Relaxed structures from a DFT study of the aqueous cleavage of the Si-Si bond of SiH-Si under the dimer of a nine-atom cage cut from Si(100) and capped with H (a cluster model of silicon) by HF2⁻; 3 further explicit waters

They can include metastable forms and fragments. Learned potentials proposed many of the starting structures.

The reactants' complex (2 F, 21 H, 3 O and 9 Si atoms, charge -1, singlet), relaxed in B3LYP-D4 in a continuum of water:
35
pbc="F F F"
Si -0.219 -3.056 -3.026
Si -0.408 -3.263 -0.695
Si 0.929 -1.64 0.362
Si 0.455 0.528 -0.421
Si 0.609 0.561 -2.764
Si -1.126 -0.911 -3.358
Si -2.747 -0.659 -1.641
Si -2.669 -2.68 -0.44
Si -1.841 0.944 -0.174
F 1.789 4.383 1.2
F 3.517 2.989 1.742
O -0.54 3.532 2.348
O 0.083 1.037 3.47
O 2.747 0.746 2.901
H -1.03 -4.112 -3.695
H 1.179 -3.153 -3.525
H -0.078 -4.623 -0.184
H 2.366 -1.954 0.131
H 0.683 -1.701 1.83
H 1.329 1.528 0.243
H 1.926 0.104 -3.285
H 0.361 1.941 -3.268
H -1.664 -0.692 -4.729
H -4.105 -0.316 -2.148
H -3.082 -2.502 0.979
H -3.535 -3.725 -1.052
H -2.164 2.33 -0.612
H -2.34 0.756 1.214
H 2.635 3.702 1.459
H -0.334 2.642 2.711
H 0.292 3.827 1.921
H 1.039 0.888 3.26
H -0.384 0.293 3.06
H 3.057 1.587 2.476
H 3.27 0.666 3.713

The products' complex (2 F, 21 H, 3 O and 9 Si atoms, charge -1, singlet), relaxed in B3LYP-D4 in a continuum of water:
35
pbc="F F F"
Si 0.982 3.148 -0.677
Si 1.906 1.144 -1.489
Si 3.372 0.428 0.197
Si 2.309 0.064 2.264
Si 0.694 1.689 2.8
Si -0.543 2.364 0.931
Si -1.473 0.5 -0.164
Si 0.072 -0.32 -1.744
Si 1.501 -2.139 2.297
F -0.843 -0.652 1.088
F -2.174 1.6 -1.439
O -1.932 -3.041 0.401
O -3.7 -0.02 -2.978
O -2.987 -2.669 -2.216
H 2.032 4.044 -0.115
H 0.284 3.902 -1.757
H 2.689 1.336 -2.746
H 4.062 -0.833 -0.202
H 4.431 1.464 0.374
H 3.376 0.134 3.31
H 1.411 2.853 3.401
H -0.191 1.139 3.867
H -1.527 3.425 1.3
H -2.839 -0.027 0.081
H -0.408 -0.212 -3.151
H 0.514 -1.726 -1.529
H 2.583 -3.01 2.843
H 0.317 -2.311 3.177
H -1.212 -3.682 0.304
H -1.491 -2.223 0.72
H 1.187 -2.645 0.939
H -3.159 0.64 -2.488
H -3.42 0.068 -3.901
H -3.195 -1.727 -2.395
H -2.625 -2.703 -1.304

An intermediate (2 F, 21 H, 3 O and 9 Si atoms, charge -1, singlet), relaxed in B3LYP-D4 in a continuum of water:
35
pbc="F F F"
Si 1.903 2.928 -0.922
Si 2.893 2.05 1.022
Si 3.737 -0.076 0.478
Si 2.01 -1.52 -0.183
Si 0.804 -0.493 -1.908
Si -0.006 1.565 -1.122
Si -0.797 1.727 1.1
Si 1.068 2.022 2.514
Si 0.374 -1.841 1.491
F -1.535 3.225 1.071
F -2.403 -3.535 -1.81
O -3.373 -1.002 -2.383
O -2.55 -3.119 0.538
O -4.005 -0.84 0.297
H 1.54 4.362 -0.74
H 2.796 2.828 -2.11
H 3.982 2.926 1.544
H 4.808 0.133 -0.545
H 4.417 -0.638 1.683
H 2.643 -2.757 -0.742
H -0.337 -1.356 -2.329
H 1.589 -0.197 -3.142
H -1.024 2.158 -2.039
H -1.908 0.857 1.553
H 0.97 3.376 3.141
H 1.177 1.028 3.61
H 1.286 -1.784 2.708
H 0.07 -0.334 1.455
H -2.441 -3.379 -0.772
H -2.969 -1.893 -2.318
H -2.647 -0.421 -2.659
H -3.097 -2.287 0.572
H -1.649 -2.847 0.891
H -3.534 -0.106 0.72
H -3.794 -0.761 -0.666
